Relaxed structures: amorphous Ge44Sb20Sn6S30

A learned potential made each cell by melting and quenching, and DFT then relaxed it at 0 K.

A cell of the glass, with its volume free (44 Ge, 30 S, 20 Sb and 6 Sn atoms), relaxed in r2SCAN+rVV10:
100
Lattice="13.7199 0 0 0 13.7199 0 0 0 13.7199" pbc="T T T"
S 3.357 2.655 0.019
S 1.223 5.233 0.138
S 5.664 12.969 0.097
Ge 12.562 0.43 0.232
Ge 6.889 2.936 0.422
Ge 3.416 7.574 0.39
S 2.271 12.213 0.37
Ge 10.443 3.5 0.745
Sb 10.493 10.199 0.744
S 11.354 5.602 1.04
Ge 7.189 0.51 1.103
S 4.422 9.409 1.293
S 8.028 10.085 1.408
Ge 10.76 12.928 1.408
Sn 3.314 0.369 1.816
Ge 1.222 10.731 1.811
S 6.462 4.544 1.941
Ge 7.628 7.779 1.92
Ge 0.554 0.643 1.983
S 9.541 2.733 2.627
Ge 3.168 6.491 2.667
S 11.309 9.065 2.782
Sn 13.627 5.264 2.959
S 13.459 12.428 2.999
S 13.193 2.311 3.2
Sb 2.865 3.866 3.299
Sb 5.22 8.245 3.32
Ge 9.98 0.524 3.373
S 1.286 7.466 3.387
Ge 7.56 13.7 3.484
S 2.865 11.069 3.57
Ge 9.348 8.362 3.689
Ge 5.475 3.702 3.789
Sb 6.468 11.273 3.951
S 9.624 6.24 4.537
S 2.285 0.674 4.641
Ge 11.782 1.514 4.737
Ge 6.155 1.516 4.762
Ge 11.748 5.595 5.047
S 6.174 5.441 5.123
Ge 3.506 9.59 5.241
Ge 8.448 10.078 5.288
Sn 1.155 12.19 5.25
Ge 4.212 0.301 5.736
Sb 12.714 9.396 5.888
Ge 4.85 11.598 6.071
S 12.725 0.052 6.175
Ge 11.232 3.414 6.151
Sb 2.403 4.141 6.224
Sb 9.797 12.201 6.196
Sb 4.478 6.099 6.828
Ge 7.347 1.686 6.903
Ge 12.294 6.981 6.987
Sn 8.417 5.845 7.17
Sb 7.187 8.796 7.216
Sb 1.498 9.084 7.307
Ge 3.601 1.947 7.432
Ge 9.186 3.176 7.483
S 12.971 3.38 7.631
Ge 0.897 6.362 7.611
Ge 7.914 13.166 7.843
Ge 6.316 11.274 8.026
Ge 13.25 1.195 8.1
Sb 11.426 10.791 8.063
S 10.53 6.893 8.503
Ge 5.683 2.41 8.567
Ge 9.481 8.987 8.618
Ge 1.875 0.903 8.868
Ge 5.557 4.804 8.999
Sb 2.191 11.94 9.371
Sb 11.39 0.146 9.659
S 7.63 5.411 9.725
Ge 0.311 9.851 9.716
Sb 4.428 8.366 9.857
Sb 9.814 2.526 10.086
Ge 0.888 6.146 10.116
Ge 8.176 0.327 10.2
Sb 4.862 11.251 10.278
S 2.306 4.29 10.528
Sb 5.479 0.782 10.65
S 8.595 9.198 10.668
Ge 1.925 8.313 10.788
Ge 4.446 4.894 11.139
S 12.715 5.31 11.094
S 12.365 9.039 11.096
Sb 2.007 0.225 11.451
Sn 8.897 6.794 11.566
Sb 13.053 12.83 11.726
Sb 9.064 12.104 11.854
Ge 4.832 7.116 12.136
Ge 5.152 2.858 12.366
Ge 1.28 3.242 12.566
Sn 6.603 10.741 12.906
S 1.786 8.867 13.008
S 8.68 3.846 13.097
S 6.842 7.008 13.071
S 11.887 2.442 13.164
Ge 13.011 6.195 13.167
Ge 13.071 8.78 13.289
S 9.169 0.176 13.662

A cell of the glass, with its volume free (44 Ge, 30 S, 20 Sb and 6 Sn atoms), relaxed in r2SCAN+rVV10:
100
Lattice="13.6675 0 0 0 13.6675 0 0 0 13.6675" pbc="T T T"
Ge 0.321 11.366 0.303
S 0.711 3.128 0.55
Ge 3.422 0.442 0.72
Ge 5.019 2.317 0.666
S 11.842 6.962 0.668
S 11.953 10.494 0.814
Sn 5.301 6.836 0.896
S 8.211 3.494 1.147
S 8.373 7.524 1.177
Ge 0.983 1.012 1.26
S 2.891 5.748 1.334
Sb 8.044 10.898 1.528
Ge 8.091 13.539 1.63
Ge 10.506 0.199 1.709
Ge 10.272 4.199 1.756
Sb 5.356 10.105 2.122
Ge 6.604 4.736 2.204
Ge 1.689 4.12 2.399
Ge 1.686 11.382 2.419
Ge 3.97 12.416 2.501
S 2.307 9.196 2.575
Ge 11.438 11.793 2.688
Ge 9.43 6.316 2.86
Ge 10.942 2.148 3.143
Sb 13.035 7.93 3.182
Ge 9.722 10.273 3.517
Sb 5.519 2.757 3.613
Ge 7.482 0.959 3.727
Sb 13.572 1.235 3.73
Ge 2.764 2.145 3.748
Sb 13.246 5.104 3.829
S 7.563 5.774 3.996
Ge 10.57 8.04 4.199
Sb 13.567 12.032 4.336
S 9.324 1.811 4.773
Sb 3.589 6.454 4.759
Ge 2.367 8.82 4.84
Sb 6.052 9.3 4.883
Sb 3.603 12.999 5.104
S 9.433 11.66 5.312
S 0.204 8.796 5.427
Ge 6.241 13.285 5.369
Ge 1.362 5.37 5.814
Sb 10.433 5.065 5.903
Ge 2.423 3.144 5.986
Ge 3.868 10.417 5.98
Ge 7.371 11.284 6.157
Ge 6.194 3.221 6.328
S 12.434 1.989 6.741
Sb 10.538 7.771 6.835
Sb 7.241 7.316 7.123
S 6.542 1.001 7.19
Ge 4.668 6.354 7.173
Ge 0.989 1.662 7.321
Ge 8.417 3.947 7.317
Sn 11.475 11.236 7.301
S 1.022 13.112 7.312
Ge 4.165 3.962 7.616
Ge 12.326 4.26 7.629
Ge 11.106 0.408 7.982
Sb 0.684 6.441 8.267
Sb 3.844 10.11 8.675
Ge 7.687 11.293 8.683
Sb 4.625 0.386 8.785
Ge 9.389 2.141 8.806
Ge 3.282 7.48 8.835
S 7.75 5.519 8.924
Ge 6.397 9.235 8.878
S 13.517 10.463 9
Ge 2.205 4.383 9.258
S 9.814 10.86 9.278
S 1.157 2.343 9.459
S 11.047 3.661 9.563
Sb 5.51 2.921 9.828
Sn 10.241 6.313 9.825
Sn 0.881 12.756 9.854
S 12.169 0.252 10.021
Ge 6.724 13.096 10.2
S 12.856 7.247 10.87
S 6.687 8.419 10.946
Ge 4.74 7.192 11.015
Sb 7.934 1.825 11.147
Sb 12.6 9.575 11.095
Ge 12.486 2.414 11.231
S 2.373 4.632 11.55
Ge 4.381 3.592 12.168
S 9.552 5.587 12.192
S 5.771 5.46 12.271
S 1.035 10.083 12.302
Sn 9.968 10.694 12.429
S 10.546 1.967 12.508
Sb 5.657 11.96 12.482
S 3.359 12.869 12.47
S 3.656 8.282 12.645
Sn 1.51 6.814 13.044
Ge 11.044 13.469 13.021
Ge 9.98 7.692 13.195
S 13.532 13.498 13.175
Ge 11.603 4.821 13.284
Ge 6.698 0.649 13.418

A cell of the glass, with its volume free (44 Ge, 30 S, 20 Sb and 6 Sn atoms), relaxed in r2SCAN+rVV10:
100
Lattice="13.727 0 0 0 13.727 0 0 0 13.727" pbc="T T T"
Ge 11.913 2.449 0.086
Ge 2.931 6.033 0.092
S 1.749 10.953 0.124
S 13.568 0.725 0.328
Ge 10.951 8.268 0.317
S 10.377 11.826 0.32
Ge 1.847 1.847 0.422
Sb 9.38 1.642 0.973
S 4.926 9.289 1.24
Sb 12.919 4.64 1.333
S 1.523 7.498 1.307
Ge 2.757 9.354 1.383
Ge 4.95 3.251 1.538
Ge 5.059 5.713 1.468
Sb 8.617 7.726 1.564
S 12.236 9.397 1.764
Sb 9.309 4.913 2.128
Sn 13.292 12.432 2.235
Sn 4.596 11.942 2.349
Sb 6.605 1.473 2.642
Ge 2.903 2.27 2.595
Sn 10.924 0.278 3
Sn 8.18 11.2 2.96
S 2.403 10.621 3.259
S 1.537 3.687 3.735
Ge 7.448 3.724 3.75
Ge 3.101 0.191 3.963
Sn 11.487 8.436 3.987
S 11.743 2.407 4.144
Sb 5.344 5.355 4.096
S 0.734 0.091 4.263
S 8.921 13.318 4.342
Sb 7.131 7.513 4.434
Sb 2.351 6.7 4.468
S 5.941 11.444 4.513
Ge 0.171 2.242 4.849
S 13.043 10.306 4.801
S 9.252 9.914 4.878
Ge 2.92 9.285 5.054
S 0.004 6.442 5.204
Ge 5.391 9.336 5.206
Ge 10.895 4.912 5.44
Ge 8.767 3.624 5.826
S 3.423 0.927 6.106
Ge 9.712 11.717 6.309
S 3.493 6.081 6.586
S 10.094 6.912 6.576
Ge 7.84 6.702 6.856
Sb 9.909 1.462 6.981
Ge 13.465 9.926 6.966
Ge 2.127 10.563 7.066
Ge 13.683 7.483 7.221
Ge 0.191 2.725 7.344
S 7.388 4.575 7.395
Ge 2.579 12.989 7.402
Ge 5.901 9.674 7.581
Sb 6.296 0.291 7.733
Ge 7.465 11.631 7.689
Sb 11.521 3.713 7.891
S 12.251 13.29 8.004
Ge 1.911 6.337 8.152
Sb 11.104 9.997 8.228
Ge 0.558 0.458 8.285
S 7.275 8.129 8.569
Sb 11.509 7.009 8.792
Ge 3.758 9.624 8.807
Ge 1.587 4.044 8.953
Ge 4.275 13.002 9.2
Sb 8.296 1.575 9.368
Sb 4.079 3.191 9.376
S 3.345 7.424 9.671
S 8.188 11.237 9.895
Ge 11.641 12.098 9.872
Sn 6.719 5.926 10.259
S 0.865 0.633 10.51
Ge 3.103 0.966 10.469
S 0.594 10.304 10.501
Ge 9.426 13.14 10.465
S 9.204 6.591 10.719
Ge 4.372 11.013 10.736
Sb 11.697 2.873 11.074
Ge 0.3 4.237 11.087
Sb 13.543 6.86 11.13
S 4.128 4.245 11.633
Ge 10.211 4.983 11.941
Ge 2.354 7.574 11.876
Ge 2.364 10.1 11.863
Ge 12.968 11.539 11.941
S 5.806 7.556 12.021
Sb 6.827 10.465 11.987
S 7.23 2.687 12.323
Sb 10.473 10.107 12.255
Sb 3.738 0.358 12.922
Ge 5.057 2.638 12.948
Ge 9.047 13.3 12.982
Ge 11.945 6.237 13.174
S 6.876 12.647 13.181
Ge 1.273 4.146 13.405
Ge 8.263 4.47 13.376
Ge 6.87 6.476 13.666

A cell of the glass, with its volume free (44 Ge, 30 S, 20 Sb and 6 Sn atoms), relaxed in r2SCAN+rVV10:
100
Lattice="13.6362 0 0 0 13.6362 0 0 0 13.6362" pbc="T T T"
Sb 10.384 3.634 0.002
S 5.725 1.126 0.257
Ge 3.746 8.835 0.274
S 3.172 3.16 0.626
Sn 10.152 11.521 0.6
S 11.169 0.25 0.684
S 12.686 9.212 0.944
Sn 6.332 7.602 0.979
S 7.736 12.371 0.961
Sn 2.919 5.606 1.225
Ge 9.901 7.705 1.295
S 8.344 6.121 1.352
S 0.773 0.721 2.033
Sb 12.38 6.93 2.05
Sn 0.963 10.819 2.234
S 8.636 1.971 2.451
S 3.126 8.894 2.501
Ge 12.267 0.223 2.597
Ge 9.421 9.784 2.643
Sn 6.062 2.571 2.728
S 5.223 5.778 2.673
S 7.071 9.36 2.74
Ge 7.931 13.576 2.871
Sb 4.585 10.946 3.084
S 12.248 11.728 3.348
Sb 12.593 4.114 3.576
S 5.879 0.058 3.689
Sb 1.826 4.433 3.706
Ge 1.723 0.757 4.078
Ge 3.499 2.421 4.431
S 2.631 12.202 4.376
S 9.221 12.571 4.419
Ge 11.718 1.792 4.466
Ge 0.638 9.356 4.638
S 8.921 6.945 4.741
Ge 12.364 7.793 4.671
Ge 5.155 6.494 4.83
Ge 10.148 8.83 4.843
Sb 5.972 9.085 5.038
Ge 6.926 2.903 5.516
Ge 2.854 6.03 5.625
Ge 13.533 0.756 5.806
Sb 13.329 11.669 5.854
Sb 9.61 2.443 6.045
Sb 7.531 11.863 6.09
Sb 12.832 5.566 6.165
Ge 6.647 5.212 6.425
Sb 2.278 8.467 6.566
Ge 9.31 10.008 6.838
Sn 3.926 11.796 6.773
Ge 2.991 2.39 6.874
Ge 8.733 6.383 6.935
Ge 10.491 4.685 7.182
S 4.367 0.681 7.672
Ge 6.515 1.57 7.653
Ge 3.231 4.729 7.683
Sb 11.347 11.295 7.848
S 1.502 11.537 7.843
Ge 0.884 1.606 7.924
Ge 8.164 13.422 8.156
Sb 10.729 0.443 8.258
Sb 0.121 7.6 8.267
Sb 5.984 8.568 8.264
Ge 5.468 5.173 8.567
Ge 8.65 8.291 8.586
S 5.725 10.89 9.029
Ge 1.517 5.516 9.226
Ge 0.102 3.492 9.367
Ge 11.308 3.95 9.448
Ge 1.13 13.203 9.36
Ge 6.079 3.037 9.565
Ge 7.592 11.85 10.008
Sb 12.38 9.769 10.175
S 11.296 6.083 10.4
Sb 5.538 6.941 10.558
S 2.319 9.624 10.636
S 3.021 13.138 10.578
S 7.988 2.683 10.687
Ge 8.9 6.517 10.715
S 4.252 2.535 10.804
Ge 12.949 12.381 10.891
Ge 10.68 13.61 11.001
Sb 9.815 10.601 11.283
Sb 2.945 5.864 11.439
Ge 11.286 2.393 11.471
S 6.42 12.918 11.527
Sb 0.316 2.445 11.844
Ge 2.432 11.447 11.907
Ge 8.332 4.446 12.114
Ge 1.935 8.131 12.316
Ge 9.349 8.224 12.486
Ge 13.062 8.237 12.522
Ge 11.978 5.802 12.739
S 0.366 4.743 12.815
S 0.456 12.022 12.831
Ge 7.829 0.567 12.895
Ge 4.901 2.92 12.898
S 7.316 9.109 12.858
S 6.243 4.729 13.078
S 3.966 11.109 13.511

A cell of the glass, with its volume free (44 Ge, 30 S, 20 Sb and 6 Sn atoms), relaxed in r2SCAN+rVV10:
100
Lattice="13.7159 0 0 0 13.7159 0 0 0 13.7159" pbc="T T T"
Ge 12.236 9.43 0.04
Sb 2.74 8.082 0.339
S 10.586 13.34 0.293
Sn 10.752 2.255 0.524
Ge 12.877 12.924 0.475
Ge 4.513 4.435 0.837
Sb 9.386 6.219 0.991
S 8.824 10.365 1.002
Ge 7.179 2.34 1.134
Ge 0.162 5.318 1.107
Sn 4.684 10.146 1.094
Sb 2.895 2.302 1.196
Ge 10.312 8.7 1.404
S 13.325 10.891 1.415
S 3.199 12.164 1.713
S 3.766 6.335 1.941
S 13.394 0.834 2.017
S 6.439 4.296 2.022
S 6.99 12.724 2.322
Ge 7.012 10.412 2.525
S 9.003 1.928 2.613
Sb 11.603 5.049 2.564
Ge 1.646 6.067 3.016
S 3.382 9.184 3.655
Ge 2.89 11.38 3.735
Ge 10.854 8.917 3.839
S 11.021 12.732 3.84
S 2.017 3.942 3.906
Ge 9.687 3.661 3.951
Ge 12.998 0.033 4.098
Sn 6.046 0.648 4.238
Sb 8.386 5.987 4.286
Ge 13.498 3.886 4.479
Sb 8.814 10.487 4.632
Ge 10.94 6.615 4.721
Ge 0.699 11.826 4.825
Ge 12.905 9.829 4.924
S 4.647 12.149 5.056
Ge 5.087 8.673 5.285
S 4.902 6.311 5.412
Ge 12.819 1.878 5.738
Sb 0.852 7.856 5.652
Ge 10.372 12.176 5.943
Ge 12.908 5.801 6.032
Ge 10.428 2.55 6.087
S 6.997 3.112 6.161
S 7.339 13.392 6.303
S 3.835 1.537 6.509
Sb 7.735 8.725 6.467
S 11.881 10.646 6.939
Ge 9.343 0.486 6.966
Sb 3.242 5.454 7.026
Ge 3.735 13.045 6.988
Sn 7.162 5.489 7.103
S 4.011 9.454 7.144
Ge 1.346 12.491 7.103
Ge 13.714 0.76 7.746
Ge 5.6 2.336 7.714
Ge 10.025 9.461 8.028
Ge 0.816 8.592 8.206
Ge 6.818 10.535 8.294
Ge 3.141 7.774 8.444
Ge 10.624 3.371 8.488
S 4.852 4.331 8.609
Sb 12.815 5.005 8.558
Ge 1.286 10.896 8.943
Ge 5.141 12.331 8.915
S 8.931 11.277 8.955
S 12.085 13.294 8.982
Sb 1.199 2.563 9.325
S 8.633 4.118 9.34
Sb 9.942 0.943 9.681
Sb 6.391 0.809 9.816
Ge 13.198 7.336 9.788
S 6.542 8.79 9.801
S 2.603 0.541 9.991
Ge 11.235 8.738 10.06
Ge 4.356 8.671 10.397
Ge 13.36 11.967 10.475
Sb 3.394 11.17 10.619
Ge 4.189 1.941 11.099
S 9.663 7.557 11.163
Sb 2.23 5.021 11.265
Ge 1.255 7.538 11.563
Ge 11.647 10.601 11.589
Sb 13.176 2.143 11.676
Ge 8.461 4.719 11.663
Sb 9.628 12.355 11.759
Sb 5.004 4.867 11.96
Sn 7.767 9.745 12.19
Sb 0.97 13.484 12.249
Sb 11.045 5.84 12.307
Ge 4.76 7.428 12.474
S 5.665 11.275 12.678
S 8.597 2.625 12.769
S 4.278 0.917 13.226
Ge 1.126 3.612 13.268
Ge 13.285 7.167 13.307
Sn 6.756 13.448 13.52
S 6.623 7.925 13.585

A cell of the glass, with its volume free (44 Ge, 30 S, 20 Sb and 6 Sn atoms), relaxed in r2SCAN+rVV10:
100
Lattice="13.7165 0 0 0 13.7165 0 0 0 13.7165" pbc="T T T"
S 12.312 10.902 0.23
Ge 7.868 13.405 0.443
Ge 3.812 13.456 0.354
Sb 0.994 4.848 0.519
S 7.823 6.125 0.621
S 11.669 7.462 0.636
Ge 13.693 0.577 0.659
S 8.168 1.854 0.799
S 3.888 1.992 0.86
S 4.169 6.687 1.421
Ge 5.434 10.143 1.502
Ge 1.727 10.409 1.531
Ge 5.822 12.598 1.506
Sb 12.88 2.947 1.587
Ge 12.003 12.703 1.589
Ge 1.831 12.921 1.675
Ge 11.502 9.422 1.837
S 9.19 10.247 1.762
Ge 9.503 12.522 1.951
Ge 6.248 6.719 2.123
Sn 10.483 5.65 2.238
S 3.603 10.036 2.827
S 6.595 8.795 2.965
Ge 1.438 2.617 3.29
Sb 0.196 9.206 3.439
Sn 3.007 7.258 3.645
S 2.874 4.51 3.704
Ge 12.906 11.752 3.701
S 12.704 5.58 3.754
Ge 6.289 13.287 3.815
Sb 5.515 2.136 3.972
S 6.642 5.521 3.957
S 9.878 7.54 3.992
S 8.628 13.106 3.983
Ge 8.8 9.649 4.124
Ge 2.321 13.353 4.12
Sb 9.197 3.552 4.547
Sb 11.281 1.621 4.565
Ge 13.27 3.532 4.628
S 0.187 13.425 4.901
S 11.244 11.183 5.171
Ge 5.28 6.76 5.345
Sb 5.824 11.216 5.429
Ge 3.4 1.446 5.503
Ge 3.116 11.495 5.576
Sn 11.747 6.968 5.781
Ge 1.182 9.949 5.808
Ge 2.855 3.92 5.93
Sb 7.373 1.95 6.118
S 6.852 8.135 6.298
S 0.66 4.559 6.52
Ge 12.784 10.889 6.846
Sb 9.678 5.046 6.902
Ge 10.78 0.714 7.053
Sb 4.438 5.479 7.595
Sb 2.149 8.326 7.622
Ge 6.277 12.718 7.592
Ge 4.259 0.482 7.68
Ge 0.395 2.449 7.665
S 9.275 10.753 7.727
S 2.574 12.501 7.673
Ge 8.789 12.989 7.941
Sb 12.905 13.244 8.211
Ge 10.508 2.895 8.291
Sb 6.141 3.349 8.358
S 10.603 7.814 8.613
Sb 6.494 7.816 8.695
Ge 12.332 9.304 8.676
S 0.165 7.619 8.846
S 12.546 3.629 9.127
Sb 5.444 10.527 9.088
Ge 2.766 10.561 9.075
S 2.037 3.025 9.217
Ge 8.85 9.14 9.279
Ge 4.104 1.898 9.748
Sn 2.221 5.433 10.27
Ge 9.268 13.602 10.293
Ge 9.344 2.41 10.452
Ge 7.356 3.945 10.832
S 8.596 5.913 10.874
Sb 11.764 12.855 10.859
Ge 12.426 10.212 10.967
Sb 1.303 11.095 11.308
Ge 12.798 3.029 11.35
Ge 3.978 13.36 11.545
S 6.029 0.925 11.622
Ge 5.543 11.355 11.579
Sn 11.364 7.688 11.747
Sb 0.817 1.003 11.817
Ge 7.527 12.839 11.836
S 3.778 4.321 11.92
S 13.705 5.096 11.925
S 5.444 7.427 11.929
Sb 9.076 9.59 11.967
S 10.739 2.951 12.198
Ge 7.647 7.33 12.36
Ge 4.823 9.393 12.915
Sb 2.168 8.936 12.954
Ge 2.414 2.933 13.068
Sn 6.238 3.071 13.363
